Relaxed structures: I4/mmm Bi2O2Te(112) on P63/mmc MoSe2(0001)

1 cell of Bi2O2Te(112) on 4 of MoSe2(0001), with [1-10] along [1-100]; the film is strained by +1.9% and −4.7% in the plane and +1.5% along its normal. The learned potential PET-MAD placed the film on the substrate, for up to three pairs of terminations. DFT then relaxed up to 6 Å on each side of the interface, with the rest of the substrate held and the rest of the film rigid, and the same atoms of each slab alone.

The interface (18 Bi, 16 Mo, 18 O, 32 Se and 9 Te atoms), relaxed in r2SCAN+rVV10:
93
Lattice="0 5.733 0 -6.6199 0 0 0 0 61.44" pbc="T T F"
Se -4.96 0.955 6.96
Se -1.65 0.955 6.96
Se -6.615 3.822 6.96
Se -3.305 3.822 6.96
Mo -6.617 1.91 8.614
Mo -3.307 1.91 8.614
Mo -4.962 4.777 8.614
Mo -1.652 4.777 8.614
Se -4.962 0.954 10.263
Se -1.653 0.954 10.263
Se -6.617 3.821 10.263
Se -3.307 3.821 10.263
Se -3.31 1.911 13.548
Se 0 1.911 13.548
Se -4.965 4.777 13.548
Se -1.655 4.777 13.548
Mo -4.965 0.956 15.207
Mo -1.655 0.956 15.207
Mo -3.31 3.822 15.207
Mo 0 3.822 15.207
Se -3.31 1.911 16.867
Se 0 1.911 16.867
Se -4.965 4.777 16.867
Se -1.655 4.777 16.867
Se -4.965 0.956 20.111
Se -1.655 0.956 20.111
Se -3.31 3.822 20.111
Se 0 3.822 20.111
Mo -3.31 1.911 21.77
Mo 0 1.911 21.77
Mo -4.965 4.777 21.77
Mo -1.655 4.777 21.77
Se -4.965 0.956 23.43
Se -1.655 0.956 23.43
Se -3.31 3.822 23.43
Se 0 3.822 23.43
Se -6.612 1.881 26.663
Se -3.294 1.878 26.657
Se -4.956 4.736 26.667
Se -1.646 4.744 26.673
Mo -4.949 0.925 28.307
Mo -1.646 0.929 28.325
Mo -6.612 3.785 28.329
Mo -3.3 3.776 28.324
Se -6.596 1.87 29.976
Se -3.305 1.872 29.987
Se -1.656 4.746 29.978
Se -4.951 4.751 29.969
Bi -6.421 5.124 32.958
Te -1.462 2.266 33.286
O -4.785 0.745 33.411
O -4.786 3.775 33.425
Bi -3.179 5.128 34.2
Bi -5.319 2.257 34.931
O -3.626 0.776 35.941
O -3.628 3.734 35.941
Te -0.33 5.121 35.912
Bi -2.028 2.271 36.717
Bi -4.162 5.117 37.698
O -2.541 0.84 38.523
Te -5.856 2.25 38.532
O -2.538 3.673 38.522
Bi -0.893 5.167 39.359
Bi -3.08 2.238 40.288
O -1.451 0.807 41.132
O -1.453 3.707 41.133
Te -4.769 5.116 41.142
Bi -6.426 2.3 41.969
Bi -1.993 5.105 42.898
O -0.366 0.84 43.743
O -0.363 3.673 43.742
Te -3.682 2.25 43.752
Bi -5.338 5.167 44.579
Bi -0.906 2.238 45.508
O -5.896 0.807 46.353
O -5.899 3.707 46.353
Te -2.594 5.116 46.362
Bi -4.251 2.3 47.189
Bi -6.438 5.105 48.118
O -4.812 0.84 48.963
Te -1.507 2.25 48.972
O -4.809 3.673 48.963
Bi -3.164 5.167 49.799
Bi -5.301 2.269 50.763
O -3.722 0.798 51.548
O -3.725 3.747 51.548
Te -0.399 5.135 51.557
Bi -1.993 2.276 52.568
Bi -4.148 5.132 53.287
O -2.554 0.748 54.058
O -2.554 3.79 54.066
Te -5.929 2.271 54.256
Bi -0.883 5.143 54.472

The strained slab of I4/mmm Bi2O2Te(112) alone (18 Bi, 18 O and 9 Te atoms), relaxed in r2SCAN+rVV10:
45
Lattice="0 5.733 0 -6.6199 0 0 0 0 34.56" pbc="T T F"
Bi -6.422 5.1 6.512
Te -1.425 2.232 6.785
O -4.776 0.714 6.962
O -4.775 3.756 6.965
Bi -3.173 5.107 7.75
Bi -5.333 2.234 8.453
Te -0.309 5.096 9.442
O -3.612 0.753 9.487
O -3.615 3.713 9.484
Bi -2.028 2.249 10.243
Bi -4.146 5.096 11.24
O -2.522 0.819 12.055
Te -5.837 2.229 12.063
O -2.519 3.652 12.054
Bi -0.874 5.146 12.891
Bi -3.061 2.217 13.819
O -1.432 0.786 14.664
O -1.435 3.686 14.665
Te -4.75 5.096 14.673
Bi -6.407 2.279 15.501
Bi -1.974 5.084 16.43
O -0.347 0.819 17.275
Te -3.663 2.229 17.283
O -0.345 3.652 17.274
Bi -5.32 5.146 18.111
Bi -0.887 2.217 19.04
O -5.877 0.786 19.884
O -5.88 3.686 19.885
Te -2.575 5.096 19.893
Bi -4.232 2.279 20.721
Bi -6.42 5.084 21.65
O -4.793 0.819 22.495
Te -1.488 2.229 22.503
O -4.79 3.652 22.494
Bi -3.145 5.146 23.331
Bi -5.283 2.248 24.295
O -3.704 0.777 25.08
O -3.707 3.726 25.08
Te -0.38 5.114 25.089
Bi -1.974 2.255 26.1
Bi -4.13 5.111 26.819
O -2.535 0.727 27.59
O -2.535 3.77 27.597
Te -5.91 2.25 27.788
Bi -0.864 5.122 28.004
